Relaxed structures: P63/mmc Cr2AlC(0001) on Fm-3m Ag(111)

1 cell of Cr2AlC(0001) on 1 of Ag(111), with [1-210] along [10-1]; the film is strained by +2.2% and +2.2% in the plane and −1.8% along its normal. The learned potential PET-MAD placed the film on the substrate, for up to three pairs of terminations. DFT then relaxed up to 6 Å on each side of the interface, with the rest of the substrate held and the rest of the film rigid, and the same atoms of each slab alone.

The interface (5 Ag, 2 Al, 2 C and 4 Cr atoms), relaxed in r2SCAN+rVV10:
13
Lattice="2.8869 0 0 -1.4434 2.5001 0 0 0 35.84" pbc="T T F"
Ag 0.001 1.666 6.872
Ag 1.445 2.496 9.231
Ag 1.443 0.833 11.581
Ag 0.015 1.665 13.921
Ag -1.411 2.491 16.276
Cr 1.486 0.825 18.553
C 0.04 1.66 19.544
Cr -1.407 2.495 20.591
Al 1.483 0.827 22.672
Cr -1.404 2.494 24.73
C 0.038 1.66 25.79
Cr 1.482 0.827 26.821
Al -1.41 2.492 28.96

The strained slab of P63/mmc Cr2AlC(0001) alone (2 Al, 2 C and 4 Cr atoms), relaxed in r2SCAN+rVV10:
8
Lattice="2.8869 0 0 -1.4434 2.5001 0 0 0 24" pbc="T T F"
Cr 1.49 0.824 6.804
C 0.043 1.66 7.784
Cr -1.408 2.497 8.851
Al 1.488 0.824 10.919
Cr -1.402 2.491 12.976
C 0.04 1.657 14.036
Cr 1.484 0.824 15.066
Al -1.408 2.489 17.205

The interface (5 Ag, 2 Al, 2 C and 4 Cr atoms), relaxed in r2SCAN+rVV10:
13
Lattice="2.8869 0 0 -1.4434 2.5001 0 0 0 35.84" pbc="T T F"
Ag 0.001 1.666 6.975
Ag 1.445 2.496 9.334
Ag 1.443 0.833 11.684
Ag 0.009 1.662 14.014
Ag -1.431 2.484 16.398
Al 0.005 1.652 18.583
Cr 1.451 2.482 20.587
C 1.452 0.815 21.633
Cr 0.012 1.647 22.675
Al 1.452 2.481 24.726
Cr 0.013 1.649 26.799
C 1.454 0.815 27.874
Cr 1.454 2.48 28.837

The strained slab of P63/mmc Cr2AlC(0001) alone (2 Al, 2 C and 4 Cr atoms), relaxed in r2SCAN+rVV10:
8
Lattice="2.8869 0 0 -1.4434 2.5001 0 0 0 24" pbc="T T F"
Al -0.005 1.655 6.908
Cr 1.455 2.478 8.946
C 1.452 0.813 9.993
Cr 0.008 1.646 11.034
Al 1.45 2.48 13.095
Cr 0.011 1.648 15.168
C 1.452 0.814 16.243
Cr 1.453 2.479 17.206
